Relaxed crystal structures

Tl2TiCl6 (Fm-3m), relaxed in r2SCAN+rVV10:
{"group": "Fm-3m", "cell": {"a": 9.709}, "sites": [["Tl", "8c", 0.25, 0.25, 0.25], ["Ti", "4a", 0, 0, 0], ["Cl", "24e", 0.2412, 0, 0]]}

Rb2UBr6 (C2/m), relaxed in r2SCAN+rVV10:
{"group": "C2/m", "cell": {"a": 13.219, "b": 7.647, "c": 7.921, "beta": 126.8}, "sites": [["Rb", "4i", 0.2452, 0, 0.7449], ["U", "2a", 0, 0, 0], ["Br", "4i", 0.256, 0, 0.318], ["Br", "8j", 0.0335, 0.253, 0.7848]]}

Rb2PoBr6 (C2/m), no spin, relaxed in r2SCAN+rVV10:
{"group": "C2/m", "cell": {"a": 13.161, "b": 7.625, "c": 7.779, "beta": 125.99}, "sites": [["Rb", "4i", 0.2477, 0, 0.747], ["Po", "2a", 0, 0, 0], ["Br", "4i", 0.2565, 0, 0.3072], ["Br", "8j", 0.0269, 0.2546, 0.7763]]}

Rb2ThBr6 (Fm-3m), relaxed in r2SCAN+rVV10:
{"group": "Fm-3m", "cell": {"a": 10.975}, "sites": [["Rb", "8c", 0.25, 0.25, 0.25], ["Th", "4a", 0, 0, 0], ["Br", "24e", 0.2573, 0, 0]]}

Rb6OBr2 (Fm-3m), relaxed in r2SCAN+rVV10:
{"group": "Fm-3m", "cell": {"a": 11.521}, "sites": [["Br", "8c", 0.25, 0.25, 0.25], ["O", "4a", 0, 0, 0], ["Rb", "24e", 0.2344, 0, 0]]}

Rb6OI2 (Fm-3m), relaxed in r2SCAN+rVV10:
{"group": "Fm-3m", "cell": {"a": 11.784}, "sites": [["I", "8c", 0.25, 0.25, 0.25], ["O", "4a", 0, 0, 0], ["Rb", "24e", 0.2319, 0, 0]]}

Rb2PoBr6 (Fm-3m), relaxed in r2SCAN+rVV10:
{"group": "Fm-3m", "cell": {"a": 10.806}, "sites": [["Rb", "8c", 0.25, 0.25, 0.25], ["Po", "4a", 0, 0, 0], ["Br", "24e", 0.2552, 0, 0]]}

Rb2CeBr6 (Fm-3m), relaxed in r2SCAN+rVV10:
{"group": "Fm-3m", "cell": {"a": 10.83}, "sites": [["Rb", "8c", 0.25, 0.25, 0.25], ["Ce", "4a", 0, 0, 0], ["Br", "24e", 0.2553, 0, 0]]}

Rb2ThBr6 (P-3m1), relaxed in r2SCAN+rVV10:
{"group": "P-3m1", "cell": {"a": 7.785, "c": 6.158}, "sites": [["Th", "1a", 0, 0, 0], ["Rb", "2d", "1/3", "2/3", 0.7505], ["Br", "6i", 0.1752, 0.8248, 0.2524]]}

Rb2CeBr6 (C2/c), no spin, relaxed in r2SCAN+rVV10:
{"group": "C2/c", "cell": {"a": 8.678, "b": 14.903, "c": 9.017, "beta": 91.22}, "sites": [["Rb", "8f", 0.0163, 0.1513, 0.4945], ["Ce", "4e", 0, 0.5658, 0.25], ["Br", "8f", 0.017, 0.3885, 0.4455], ["Br", "8f", 0.1966, 0.0052, 0.7609], ["Br", "8f", 0.2071, 0.2775, 0.7659]]}
